Relaxed surfaces of Ta3C3W4 (I4/mmm)

Miller indices refer to the conventional cell with roughly a = 3.2 Å, c = 26.3 Å. A slab's termination, or an adsorbate's site, needn't be the most stable one. Unless it was free, the lattice is the bulk crystal's, which may come from another functional.

A (001) slab (3 C, 3 Ta and 4 W atoms), relaxed in RPBE with the first 5 atoms held:
10
Lattice="3.1846 0 0 0 3.1846 0 0 0 25.9868" pbc="T T F"
C 0 0 6.134
Ta 1.592 1.592 6.449
W 0 0 8.341
W 1.592 1.592 9.814
W 0 0 11.49
W 1.592 1.592 12.999
Ta 0 0 14.971
C 1.592 1.592 15.122
Ta 1.592 1.592 17.153
C 0 0 17.322

A (001) slab with H added as an adsorbate (12 C, 1 H, 12 Ta and 16 W atoms), relaxed in RPBE with the first 20 atoms held:
41
Lattice="6.3691 0 0 0 6.3691 0 0 0 25.9868" pbc="T T F"
C 0 0 6.186
C 3.185 0 6.186
C 0 3.185 6.186
C 3.185 3.185 6.186
Ta 1.592 1.592 6.355
Ta 4.777 1.592 6.355
Ta 1.592 4.777 6.355
Ta 4.777 4.777 6.355
C 1.592 1.592 8.387
C 4.777 1.592 8.387
C 1.592 4.777 8.387
C 4.777 4.777 8.387
Ta 0 0 8.536
Ta 3.185 0 8.536
Ta 0 3.185 8.536
Ta 3.185 3.185 8.536
W 1.592 1.592 10.512
W 4.777 1.592 10.512
W 1.592 4.777 10.512
W 4.777 4.777 10.512
W 0 0 12.037
W 3.185 0 12.03
W 0 3.185 12.03
W 3.185 3.185 12.031
W 1.584 1.584 13.695
W 4.785 1.584 13.695
W 1.584 4.785 13.695
W 4.785 4.785 13.695
W 0 0 15.245
W 3.185 0 15.179
W 0 3.185 15.179
W 3.185 3.185 15.166
Ta 1.621 1.621 17.031
Ta 4.748 1.622 17.03
Ta 1.622 4.748 17.03
Ta 4.748 4.748 17.03
C 3.185 0 17.397
C 0 3.185 17.397
C 3.185 3.185 17.376
C 0 0 17.531
H 6.367 6.367 18.637
